Relaxed structures: Pnma Sr3GeO(010) on P3221 SiO2(10-11)

2 cells of Sr3GeO(010) on 3 of SiO2(10-11), with [10-1] along [1-10-1]; the film is strained by +2.6% and −3.9% in the plane and +0.3% along its normal. The learned potential PET-MAD placed the film on the substrate, for up to three pairs of terminations. DFT then relaxed up to 6 Å on each side of the interface, with the rest of the substrate held and the rest of the film rigid, and the same atoms of each slab alone.

The interface (20 Ge, 128 O, 54 Si and 60 Sr atoms), relaxed in r2SCAN+rVV10:
262
Lattice="-7.311 -6.8404 0 7.311 -6.8404 0 0 0 57.6" pbc="T T F"
O -4.094 -6.699 6.58
O 0.78 -6.699 6.58
O 5.654 -6.699 6.58
O -1.694 -8.196 6.726
O 3.18 -8.196 6.726
O 0.743 -1.355 6.726
Si -2.732 -6.988 7.19
Si 2.142 -6.988 7.19
Si 7.016 -6.988 7.19
O -3.172 -10.365 7.311
O 1.702 -10.365 7.311
O -0.735 -3.524 7.311
Si -1.994 -9.377 7.769
Si 2.88 -9.377 7.769
Si 0.443 -2.537 7.769
O 0.51 -12.634 7.924
O -1.927 -5.794 7.924
O 2.947 -5.794 7.924
Si 0.67 -11.102 8.317
O -0.741 -10.239 8.334
Si -1.767 -4.262 8.317
Si 3.107 -4.262 8.317
O -3.178 -3.399 8.334
O 1.696 -3.399 8.334
O -2.891 -8.199 8.768
O 1.983 -8.199 8.768
O -0.454 -1.358 8.768
O 1.455 -11.072 9.766
O -0.982 -4.232 9.766
O 3.892 -4.232 9.766
O -3.898 -6.143 10.137
O 0.976 -6.143 10.137
O 5.85 -6.143 10.137
Si -3.702 -7.757 10.158
Si 1.172 -7.757 10.158
Si 6.046 -7.757 10.158
O -5.158 -8.42 10.36
O -0.284 -8.42 10.36
O 4.59 -8.42 10.36
Si -4.792 -4.936 10.777
Si 0.082 -4.936 10.777
Si 4.956 -4.936 10.777
O -2.744 -8.309 11.334
O 2.13 -8.309 11.334
O -0.307 -1.468 11.334
O -1.33 -10.636 11.355
O -3.767 -3.795 11.355
O 1.107 -3.795 11.355
Si -1.305 -9.024 11.482
Si 3.569 -9.024 11.482
Si 1.132 -2.183 11.482
O -5.636 -5.576 11.992
O -0.762 -5.576 11.992
O 4.112 -5.576 11.992
O -0.762 -8.64 12.95
O 4.112 -8.64 12.95
O 1.675 -1.8 12.95
Si 1.132 -12.033 13.46
Si -1.305 -5.192 13.46
Si 3.569 -5.192 13.46
O 1.107 -10.421 13.587
O -1.33 -3.581 13.587
O 3.544 -3.581 13.587
O -0.345 -12.648 13.655
O -2.782 -5.807 13.655
O 2.092 -5.807 13.655
Si -4.701 -9.226 14.132
Si 0.173 -9.226 14.132
Si -2.264 -2.385 14.132
O -5.219 -5.804 14.609
O -0.345 -5.804 14.609
O 4.529 -5.804 14.609
O -3.767 -8.031 14.677
O 1.107 -8.031 14.677
O 5.981 -8.031 14.677
Si -3.742 -6.419 14.804
Si 1.132 -6.419 14.804
Si 6.006 -6.419 14.804
O -0.762 -9.812 15.314
O 4.112 -9.812 15.314
O 1.675 -2.971 15.314
O -0.762 -12.876 16.272
O -3.199 -6.035 16.272
O 1.675 -6.035 16.272
Si -1.305 -9.428 16.782
Si 3.569 -9.428 16.782
Si 1.132 -2.588 16.782
O -6.204 -7.816 16.909
O -1.33 -7.816 16.909
O 3.544 -7.816 16.909
O -2.782 -10.043 16.977
O 2.092 -10.043 16.977
O -0.345 -3.202 16.977
Si 0.173 -13.462 17.453
Si -2.264 -6.621 17.453
Si 2.61 -6.621 17.453
O -0.345 -10.04 17.93
O -2.782 -3.2 17.93
O 2.092 -3.2 17.93
O 1.107 -12.267 17.998
O -1.33 -5.426 17.998
O 3.544 -5.426 17.998
Si 1.132 -10.655 18.125
Si -1.305 -3.814 18.125
Si 3.569 -3.814 18.125
O -3.199 -7.207 18.635
O 1.675 -7.207 18.635
O 6.549 -7.207 18.635
O -3.199 -10.271 19.593
O 1.675 -10.271 19.593
O -0.762 -3.431 19.593
Si 1.103 -6.875 20.114
Si 6.021 -6.851 20.12
Si -3.725 -6.832 20.105
O -1.333 -12.077 20.205
O -0.337 -7.597 20.179
O -3.742 -5.218 20.197
O -5.186 -7.476 20.315
O 4.557 -7.47 20.384
O 0.929 -5.29 20.402
Si 2.629 -10.875 20.748
Si -2.282 -10.91 20.769
Si 0.065 -4 20.855
O -2.735 -7.427 21.232
O -1.36 -9.724 21.343
O 3.54 -9.692 21.342
O 2.096 -7.467 21.251
O 1.092 -2.848 21.345
O -0.31 -0.6 21.26
Si -1.286 -8.113 21.38
Si 3.568 -8.082 21.512
Si 1.158 -1.233 21.467
O 1.676 -11.528 21.879
O 4.101 -4.721 21.938
O -1.011 -4.338 22.016
O -0.619 -7.671 22.771
O -5.612 -7.674 22.934
O 4.052 -7.753 23.018
Si 1.115 -11.158 23.328
O -3.624 -9.397 23.259
Si 3.55 -4.16 23.348
O -0.424 -11.677 23.447
O 1.228 -9.533 23.549
O 2.057 -4.685 23.649
Si -1.458 -4.087 23.553
O -2.958 -4.521 23.917
O -1.324 -2.503 23.921
Si 0.249 -8.253 23.994
Si -4.468 -8.207 23.977
Si 4.87 -8.236 24.348
O -3.488 -6.973 24.354
O 1.247 -7.027 24.473
O -5.354 -5.046 24.532
O -0.475 -4.982 24.461
O 4.48 -4.686 24.609
Si 1.045 -5.41 24.712
Si -1.293 -12.096 24.757
O 5.777 -6.904 24.799
Si -3.755 -5.473 25.033
O -0.56 -8.817 25.222
O -5.147 -8.763 25.301
O 3.924 -8.603 25.59
O -0.501 -11.773 26.096
Sr 1.612 -9.873 26.232
Sr -6.657 -7.187 26.216
O 1.428 -5.065 26.227
Sr 3.369 -6.419 26.487
Sr -1.907 -8.277 26.993
Sr 2.391 -3.103 27.306
Ge -3.734 -5.492 27.458
Sr 0.014 -5.285 28.441
Sr 4.39 -9.043 28.511
Sr -0.366 -11.755 28.574
Ge 0.539 -8.495 28.814
Ge 0.084 -1.879 28.919
Ge 3.997 -5.062 29.06
Sr -4.984 -6.851 30.42
Sr 2.303 -6.819 30.857
O 0.332 -12.032 31.017
Sr 1.936 -10.195 31.031
Sr 2.037 -3.364 31.005
O 3.981 -8.757 31.055
O 0.265 -5.23 31.098
O -3.406 -8.531 31.274
Sr 5.918 -6.999 31.292
Sr -1.753 -10.379 31.38
Sr -1.343 -7.111 31.385
Sr -1.498 -3.529 31.57
Sr 0.731 -12.009 33.648
Ge 0.317 -8.707 33.648
Sr -3.775 -8.607 33.648
Sr 3.536 -8.607 33.648
Sr 0.731 -5.168 33.648
Ge 0.317 -1.866 33.648
Ge -3.37 -5.29 33.65
Ge 3.941 -5.29 33.65
Sr -1.707 -10.505 35.88
Sr -1.332 -7.085 35.876
Sr 5.979 -7.085 35.876
Sr -1.707 -3.664 35.88
O 0.309 -12.038 36.172
O -3.344 -8.619 36.175
O 3.968 -8.619 36.175
O 0.309 -5.198 36.172
Sr 1.958 -10.156 36.471
Sr -4.986 -6.735 36.464
Sr 2.325 -6.735 36.464
Sr 1.958 -3.316 36.471
Sr -0.113 -12.07 38.698
Sr -2.915 -8.631 38.699
Sr 4.396 -8.631 38.699
Ge 0.31 -8.528 38.697
Sr -0.113 -5.229 38.698
Ge -3.324 -5.11 38.697
Ge 3.987 -5.11 38.697
Ge 0.31 -1.688 38.697
Sr 1.956 -10.155 40.924
Sr -4.987 -6.734 40.931
Sr 2.324 -6.734 40.931
Sr 1.956 -3.314 40.924
O 0.31 -12.039 41.223
O -3.345 -8.618 41.221
O 3.966 -8.618 41.221
O 0.31 -5.198 41.223
Sr -1.71 -10.507 41.516
Sr -1.332 -7.088 41.519
Sr 5.979 -7.088 41.519
Sr -1.71 -3.667 41.516
Sr 0.731 -12.009 43.747
Ge 0.317 -8.707 43.746
Sr -3.775 -8.607 43.747
Sr 3.536 -8.607 43.747
Ge -3.37 -5.29 43.749
Ge 3.941 -5.29 43.749
Sr 0.731 -5.168 43.747
Ge 0.317 -1.866 43.746
Sr -1.318 -7.079 45.944
Sr 5.993 -7.079 45.944
Sr -1.714 -10.527 45.958
Sr -1.714 -3.687 45.958
O 0.249 -12.035 46.217
O 0.249 -5.195 46.217
O -3.312 -8.612 46.311
O 3.999 -8.612 46.311
Sr 1.912 -10.191 46.635
Sr -5.057 -6.747 46.628
Sr 2.254 -6.747 46.628
Sr 1.912 -3.35 46.635
Ge 0.343 -8.478 48.705
Ge 0.343 -1.637 48.705
Sr -2.73 -8.652 48.78
Sr 4.581 -8.652 48.78
Ge -3.572 -5.025 48.793
Ge 3.739 -5.025 48.793
Sr -0.521 -12.068 49.105
Sr -0.521 -5.228 49.105
Sr -5.236 -6.768 50.809
Sr 2.075 -6.768 50.809
Sr 1.853 -10.199 50.864
Sr 1.853 -3.359 50.864
O 0.664 -11.984 51.105
O 0.664 -5.144 51.105

The strained slab of Pnma Sr3GeO(010) alone (20 Ge, 20 O and 60 Sr atoms), relaxed in r2SCAN+rVV10:
100
Lattice="-7.311 -6.8404 0 7.311 -6.8404 0 0 0 38.4" pbc="T T F"
O 0.434 -12.185 6.8
Sr 6.016 -6.72 6.762
Sr 1.069 -7.859 6.896
O 0.615 -5.707 6.88
Sr -4.859 -6.236 6.989
Sr 2.065 -4.033 6.997
Sr -0.465 -5.285 8.92
Ge 0.416 -1.784 8.928
Sr 0.087 -11.578 9.064
Ge 4.091 -5.344 9.136
Sr 4.267 -8.899 9.177
Sr -2.913 -8.684 9.191
Ge -3.483 -5.21 9.537
Ge 0.129 -8.537 9.675
Sr 2.131 -6.837 11.339
Sr 1.991 -3.491 11.279
Sr -5.248 -6.931 11.392
Sr 2.046 -10.3 11.583
O 3.954 -8.644 11.646
O 0.267 -12.048 11.733
O -3.422 -8.69 11.653
O 0.257 -5.185 11.719
Sr 5.796 -6.935 11.823
Sr -1.614 -10.394 12.034
Sr -1.516 -6.956 11.976
Sr -1.618 -3.588 12.05
Sr 0.692 -12.012 14.202
Ge 0.277 -8.71 14.202
Sr -3.815 -8.61 14.202
Sr 3.496 -8.61 14.202
Ge -3.409 -5.294 14.204
Ge 3.902 -5.294 14.204
Sr 0.692 -5.172 14.202
Ge 0.277 -1.87 14.202
Sr -1.746 -10.508 16.434
Sr -1.371 -7.089 16.43
Sr 5.94 -7.089 16.43
Sr -1.746 -3.668 16.434
O 0.269 -12.042 16.726
O -3.383 -8.623 16.73
O 3.928 -8.623 16.73
O 0.269 -5.202 16.726
Sr 1.919 -10.16 17.025
Sr -5.025 -6.738 17.018
Sr 2.286 -6.738 17.018
Sr 1.919 -3.319 17.025
Sr -0.152 -12.073 19.252
Sr -2.955 -8.634 19.253
Sr 4.356 -8.634 19.253
Ge 0.271 -8.531 19.251
Sr -0.152 -5.233 19.252
Ge -3.363 -5.113 19.252
Ge 3.948 -5.113 19.252
Ge 0.271 -1.691 19.251
Sr 1.917 -10.158 21.479
Sr -5.026 -6.738 21.485
Sr 2.285 -6.738 21.485
Sr 1.917 -3.318 21.479
O 0.271 -12.042 21.777
O -3.385 -8.622 21.775
O 3.926 -8.622 21.775
O 0.271 -5.202 21.777
Sr -1.749 -10.511 22.07
Sr -1.371 -7.092 22.073
Sr 5.94 -7.092 22.073
Sr -1.749 -3.67 22.07
Sr 0.692 -12.012 24.301
Ge 0.277 -8.71 24.301
Sr -3.815 -8.61 24.301
Sr 3.496 -8.61 24.301
Ge -3.409 -5.294 24.303
Ge 3.902 -5.294 24.303
Sr 0.692 -5.172 24.301
Ge 0.277 -1.87 24.301
Sr -1.753 -10.531 26.512
Sr -1.357 -7.083 26.498
Sr 5.954 -7.083 26.498
Sr -1.753 -3.69 26.512
O 0.21 -12.039 26.771
O 0.21 -5.199 26.771
O -3.352 -8.616 26.865
O 3.959 -8.616 26.865
Sr 1.872 -10.194 27.189
Sr -5.096 -6.751 27.183
Sr 2.215 -6.751 27.183
Sr 1.872 -3.354 27.189
Sr -2.769 -8.655 29.334
Sr 4.542 -8.655 29.334
Ge 0.304 -8.481 29.259
Ge -3.611 -5.029 29.347
Ge 3.7 -5.029 29.347
Ge 0.304 -1.641 29.259
Sr -0.56 -12.072 29.659
Sr -0.56 -5.231 29.659
Sr 1.814 -10.203 31.418
Sr -5.275 -6.771 31.363
Sr 2.036 -6.771 31.363
Sr 1.814 -3.362 31.418
O 0.625 -11.988 31.659
O 0.625 -5.147 31.659
